Relaxed structures: Fm-3m CoO(100) on P63/mmc MgMoN2(10-12)

2 cells of CoO(100) on 1 of MgMoN2(10-12), with [011] along [1-210]; the film is strained by −2.2% and −2.5% in the plane and +1.7% along its normal. The learned potential PET-MAD placed the film on the substrate, for up to three pairs of terminations. DFT then relaxed up to 6 Å on each side of the interface, with the rest of the substrate held and the rest of the film rigid, and the same atoms of each slab alone.

The interface (44 Co, 20 Mg, 20 Mo, 40 N and 44 O atoms), relaxed in r2SCAN+rVV10:
168
Lattice="2.9063 0 0 0 11.6483 0 0 0 60.48" pbc="T T F"
N 1.452 8.853 7.474
N 0 0.19 8.452
Mg 2.906 7.703 8.538
Mo 1.456 10.308 8.464
Mg 1.454 1.771 8.624
N 0.001 3.385 8.817
Mo 1.46 4.795 9.237
N 0 9.605 9.789
N 1.455 6.783 9.943
Mo 0.002 11.52 10.683
N 1.455 1.378 10.814
Mg 0.003 2.894 10.98
Mg 1.454 8.72 10.999
N 1.455 4.501 11.168
Mo 0.002 6.049 11.341
N 1.453 10.711 11.965
N 0.001 7.923 12.321
Mo 1.453 0.941 12.881
N 0 2.469 13.07
Mg 1.453 4.035 13.25
Mg 0 9.859 13.25
N 0 5.6 13.43
Mo 1.453 7.128 13.629
N 0 0.138 14.187
N 1.453 9.018 14.583
Mo 0 2.029 15.142
N 1.453 3.557 15.34
Mg 0 5.122 15.52
Mg 1.453 10.946 15.52
N 1.453 6.688 15.7
Mo 0 8.216 15.898
N 1.453 1.226 16.457
N 0 10.106 16.853
Mo 1.453 3.116 17.412
N 0 4.644 17.61
Mg 0 0.386 17.79
Mg 1.453 6.21 17.79
N 0 7.775 17.97
Mo 1.453 9.303 18.168
N 0 2.314 18.727
N 1.453 11.194 19.123
Mo 0 4.204 19.681
N 1.453 5.732 19.879
Mg 1.453 1.473 20.06
Mg 0 7.298 20.06
N 1.453 8.863 20.24
Mo 0 10.391 20.438
N 1.453 3.401 20.996
N 0 0.633 21.393
Mo 1.453 5.292 21.951
N 0 6.82 22.149
Mg 0 2.561 22.329
Mg 1.453 8.385 22.329
N 0 9.951 22.51
Mo 1.453 11.479 22.708
N 0 4.489 23.266
N 1.453 1.721 23.662
Mo 0 6.38 24.221
N 1.453 7.908 24.419
Mg 1.453 3.649 24.599
Mg 0 9.473 24.599
N 1.453 11.034 24.782
Mo 0 0.906 24.975
N 1.453 5.587 25.535
N 0.001 2.785 25.924
Mo 1.454 7.484 26.497
N 0.001 9.025 26.733
Mg 0.001 4.75 26.855
Mg 1.454 10.59 26.933
N 0.001 0.466 27.065
Mo 1.454 1.972 27.231
N 0.001 6.703 27.797
N 1.454 3.85 28.121
Mo 0.001 8.604 28.721
Mg 1.454 5.954 29.117
N 1.455 10.069 29.104
Mg 0.002 0.003 29.322
N 1.455 1.623 29.337
Mo 0.002 3.124 29.447
N 0.002 4.899 30.097
Co 1.457 10.105 31.317
O 0.003 11.588 31.408
Co 1.456 4.548 31.503
O 0.004 8.72 31.531
Co 1.457 1.377 31.572
O 0.004 2.831 31.571
Co 1.458 7.33 31.67
O 0.006 6.04 32.098
O 1.459 1.456 33.712
O 1.459 10.228 33.716
Co 0.006 11.644 33.724
Co 0.006 2.937 33.752
O 1.459 4.354 33.796
Co 0.006 8.797 33.796
Co 0.006 5.875 33.99
O 1.46 7.388 33.968
O 0.007 0.057 35.934
Co 1.46 1.496 35.936
Co 1.46 10.26 35.948
O 0.007 2.937 35.96
Co 1.46 4.388 35.983
O 0.007 5.853 36.034
Co 1.46 7.362 36.014
O 0.007 8.826 36.009
Co 0.008 0.069 38.14
O 1.461 1.525 38.14
Co 0.008 2.981 38.14
O 1.461 4.437 38.14
Co 0.008 5.893 38.14
O 1.461 7.349 38.14
Co 0.008 8.805 38.14
O 1.461 10.261 38.14
O 0.008 0.072 40.284
Co 1.461 1.528 40.284
O 0.008 2.984 40.284
Co 1.461 4.44 40.284
O 0.008 5.896 40.284
Co 1.461 7.353 40.284
O 0.008 8.809 40.284
Co 1.461 10.265 40.284
Co 0.008 0.076 42.428
O 1.461 1.532 42.428
Co 0.008 2.988 42.428
O 1.461 4.444 42.428
Co 0.008 5.9 42.428
O 1.461 7.356 42.428
Co 0.008 8.812 42.428
O 1.461 10.268 42.428
O 0.008 0.08 44.571
Co 1.461 1.536 44.571
O 0.008 2.992 44.571
Co 1.461 4.448 44.571
O 0.008 5.904 44.571
Co 1.461 7.36 44.571
O 0.008 8.816 44.571
Co 1.461 10.272 44.571
Co 0.008 0.083 46.715
O 1.461 1.54 46.715
Co 0.008 2.995 46.715
O 1.461 4.452 46.715
Co 0.008 5.908 46.715
O 1.461 7.364 46.715
Co 0.008 8.82 46.715
O 1.461 10.276 46.715
O 0.006 0.083 48.817
Co 1.46 1.539 48.835
O 0.006 2.995 48.817
Co 1.46 4.451 48.836
O 0.006 5.907 48.817
Co 1.46 7.363 48.835
O 0.006 8.819 48.817
Co 1.46 10.275 48.836
Co 0.005 0.083 50.949
O 1.458 1.539 50.929
Co 0.005 2.995 50.949
O 1.459 4.451 50.93
Co 0.005 5.907 50.949
O 1.458 7.363 50.929
Co 0.005 8.819 50.949
O 1.459 10.275 50.93
O 0.005 0.083 53.07
Co 1.458 1.539 53.058
O 0.005 2.995 53.071
Co 1.458 4.451 53.058
O 0.005 5.907 53.07
Co 1.458 7.363 53.058
O 0.005 8.819 53.071
Co 1.458 10.275 53.058

The strained slab of Fm-3m CoO(100) alone (44 Co and 44 O atoms), relaxed in r2SCAN+rVV10:
88
Lattice="2.9063 0 0 0 11.6483 0 0 0 34.56" pbc="T T F"
O 0.01 0.016 6.547
O 0.01 2.928 6.547
O 0.01 5.84 6.547
O 0.01 8.752 6.548
Co 1.463 1.457 6.563
Co 1.463 4.369 6.563
Co 1.463 7.281 6.563
Co 1.463 10.193 6.563
Co 0.01 0.046 8.691
O 1.463 1.504 8.707
Co 0.01 2.958 8.691
O 1.463 4.416 8.707
Co 0.01 5.87 8.691
O 1.463 7.328 8.707
Co 0.01 8.782 8.691
O 1.463 10.24 8.707
O 0.011 0.043 10.849
Co 1.464 1.499 10.848
O 0.011 2.955 10.849
Co 1.464 4.411 10.848
O 0.011 5.867 10.849
Co 1.464 7.323 10.847
O 0.011 8.779 10.849
Co 1.464 10.236 10.848
Co 0.011 0.041 12.992
O 1.464 1.497 12.992
Co 0.011 2.954 12.992
O 1.464 4.41 12.992
Co 0.011 5.866 12.992
O 1.464 7.322 12.992
Co 0.011 8.778 12.992
O 1.464 10.234 12.992
O 0.011 0.045 15.136
Co 1.464 1.501 15.136
O 0.011 2.957 15.136
Co 1.464 4.413 15.136
O 0.011 5.869 15.136
Co 1.464 7.325 15.136
O 0.011 8.781 15.136
Co 1.464 10.237 15.136
Co 0.011 0.049 17.28
O 1.464 1.505 17.28
Co 0.011 2.961 17.28
O 1.464 4.417 17.28
Co 0.011 5.873 17.28
O 1.464 7.329 17.28
Co 0.011 8.785 17.28
O 1.464 10.241 17.28
O 0.011 0.052 19.423
Co 1.464 1.509 19.423
O 0.011 2.965 19.423
Co 1.464 4.421 19.423
O 0.011 5.877 19.423
Co 1.464 7.333 19.423
O 0.011 8.789 19.423
Co 1.464 10.245 19.423
Co 0.011 0.056 21.567
O 1.464 1.512 21.567
Co 0.011 2.968 21.567
O 1.464 4.424 21.567
Co 0.011 5.88 21.567
O 1.464 7.336 21.567
Co 0.011 8.793 21.567
O 1.464 10.248 21.567
O 0.01 0.056 23.669
Co 1.463 1.512 23.687
O 0.01 2.968 23.669
Co 1.463 4.424 23.688
O 0.01 5.88 23.669
Co 1.463 7.336 23.687
O 0.01 8.792 23.669
Co 1.463 10.248 23.688
Co 0.009 0.056 25.801
O 1.462 1.512 25.781
Co 0.009 2.968 25.801
O 1.462 4.424 25.782
Co 0.009 5.88 25.801
O 1.462 7.336 25.781
Co 0.009 8.792 25.801
O 1.462 10.248 25.782
O 0.009 0.056 27.922
Co 1.462 1.512 27.91
O 0.009 2.968 27.923
Co 1.462 4.424 27.91
O 0.009 5.88 27.922
Co 1.462 7.336 27.91
O 0.009 8.792 27.923
Co 1.462 10.248 27.91
